Relaxed surfaces of SiHg2S4 (I-4)

Miller indices refer to the conventional cell with roughly a = 5.5 Å, c = 10.6 Å. A slab's termination, or an adsorbate's site, needn't be the most stable one. Unless it was free, the lattice is the bulk crystal's, which may come from another functional.

A (001) slab (12 Hg, 24 S and 6 Si atoms), relaxed in r2SCAN+rVV10 with the first 16 atoms held:
42
Lattice="7.6832 0 0 0 7.6832 0 0 0 30.2522" pbc="T T F"
Hg 5.762 1.921 12.441
Hg 1.921 5.762 12.441
S 0.237 1.652 13.792
S 3.605 2.19 13.792
S 4.078 5.494 13.792
S 7.446 6.031 13.792
Si 0 0 15.126
Hg 3.842 0 15.126
Hg 0 3.842 15.126
Si 3.842 3.842 15.126
S 6.031 0.237 16.46
S 5.494 3.605 16.46
S 2.19 4.078 16.46
S 1.652 7.446 16.46
Hg 1.921 1.921 17.811
Hg 5.762 5.762 17.811
Hg 5.762 5.762 8.115
S 3.876 1.552 8.28
S 7.649 2.29 8.28
S 0.372 5.555 8.449
S 3.47 5.97 8.449
Si 3.767 0.058 9.716
Si 0.075 3.784 9.716
Hg 7.671 0.353 9.799
Hg 3.854 3.489 9.799
S 6.065 4.072 11.034
S 5.46 7.452 11.034
S 2.171 0.235 11.129
S 1.67 3.607 11.129
S 0.234 5.512 19.125
S 3.607 6.013 19.125
S 4.072 1.619 19.22
S 7.453 2.222 19.22
Hg 0.353 0.012 20.455
Hg 3.489 3.83 20.455
Si 0.058 3.916 20.538
Si 3.784 7.609 20.538
S 5.97 4.213 21.805
S 5.555 7.312 21.805
S 2.29 0.034 21.974
S 1.552 3.808 21.974
Hg 5.762 1.921 22.139

A (001) slab (6 Hg, 12 S and 3 Si atoms), relaxed in r2SCAN+rVV10 with the first 7 atoms held:
21
Lattice="5.4329 0 0 0 5.4329 0 0 0 28.9007" pbc="T T F"
S 3.717 1.381 12.441
S 1.716 4.052 12.441
Hg 0 0 13.775
Si 2.716 2.716 13.775
S 1.381 1.716 15.109
S 4.052 3.717 15.109
Hg 2.716 0 16.46
S 4.428 1.272 7.098
S 1.005 4.161 7.098
Hg 2.716 2.716 8.149
Si 0 0 8.463
S 1.391 0.977 9.783
S 4.042 4.456 9.783
Hg 0 2.716 10.839
S 4.5 1.346 17.886
S 0.933 4.086 17.886
Hg 2.716 2.716 18.982
Si 0 0 19.251
S 1.51 0.844 20.552
S 3.923 4.589 20.552
Hg 0 2.716 21.357

A (001) slab (6 Hg, 12 S and 3 Si atoms), relaxed in r2SCAN+rVV10 with the first 7 atoms held:
21
Lattice="5.4329 0 0 0 5.4329 0 0 0 28.9007" pbc="T T F"
S 3.717 1.381 12.441
S 1.716 4.052 12.441
Hg 0 0 13.775
Si 2.716 2.716 13.775
S 1.381 1.716 15.109
S 4.052 3.717 15.109
Hg 2.716 0 16.46
S 4.418 1.257 7.089
S 1.015 4.176 7.089
Hg 2.716 2.716 8.127
Si 0 0 8.456
S 1.383 0.992 9.766
S 4.05 4.441 9.766
Hg 0 2.716 10.885
S 4.482 1.346 17.875
S 0.951 4.087 17.875
Hg 2.716 2.716 19.038
Si 0 0 19.229
S 1.475 0.864 20.542
S 3.958 4.569 20.542
Hg 0 2.716 21.494

A (101) slab (6 Hg, 12 S and 3 Si atoms), relaxed in r2SCAN+rVV10 with the first 7 atoms held:
21
Lattice="5.4329 0 0 -2.7164 6.0186 0 0 0 28.054" pbc="T T F"
Hg 0 2.341 11.918
S 4.052 0.376 12.847
S 1.716 2.908 13.752
Si 2.716 1.115 14.342
S -1.336 5.491 14.633
Hg 0 3.511 15.554
S 3.717 1.702 16.136
S 3.492 2.851 7.49
Hg -0.126 4.251 7.846
S 1.657 5.413 8.823
Si 2.616 3.522 9.326
S 1.247 1.904 9.626
Hg 2.583 0.151 10.913
S -1.72 4.082 11.042
Hg -2.58 5.87 17.01
S 1.322 3.971 17.606
S 1.794 0.551 18.703
Si 0.051 4.723 19.232
S -1.431 3.298 19.567
Hg 4.789 1.141 20.113
S 1.284 5.043 20.899

A (105) slab (12 Hg, 24 S and 6 Si atoms), relaxed in r2SCAN+rVV10 with the first 17 atoms held:
42
Lattice="5.4329 0 0 -2.7164 14.6054 0 0 0 26.4866" pbc="T T F"
S -1.381 8.891 11.066
Hg 2.716 4.937 11.176
S 4.432 0.63 11.426
Hg 0 10.977 11.675
S 1.381 7.03 11.802
S -1.716 12.751 12.408
Si 2.716 8.451 12.674
S 4.052 3.839 13.063
Hg 0 14.491 13.173
S 1.716 10.183 13.423
Hg 0 5.925 13.673
S 1.381 1.978 13.799
S 3.717 7.699 14.406
Si 2.716 3.399 14.672
S 1.336 13.392 15.061
Hg 0 9.438 15.171
S 1.716 5.131 15.421
S 1.082 4.545 6.956
Hg 1.055 6.859 7.383
S 0.931 9.168 7.578
S 3.867 2.576 7.731
Hg -0.116 0.793 8.118
Si -0.193 4.094 8.573
S -1.349 13.867 9.077
S 4.142 5.737 9.22
Hg 2.443 9.268 9.349
S 1.399 12.008 9.788
Hg 2.583 1.597 10.045
S 0.798 3.305 10.348
Si 2.658 13.405 10.699
S -1.3 11.536 15.693
Hg 0.09 0.721 15.882
S 3.784 2.654 16.355
Si 0.003 12.964 16.71
Hg -0.217 4.666 16.961
S 1.059 8.121 17.044
S -1.041 14.573 17.557
Hg 2.824 10.894 17.769
Si -0.544 7.892 18.312
S 0.935 12.226 18.434
S 4.262 5.977 18.755
S -1.518 9.301 19.386
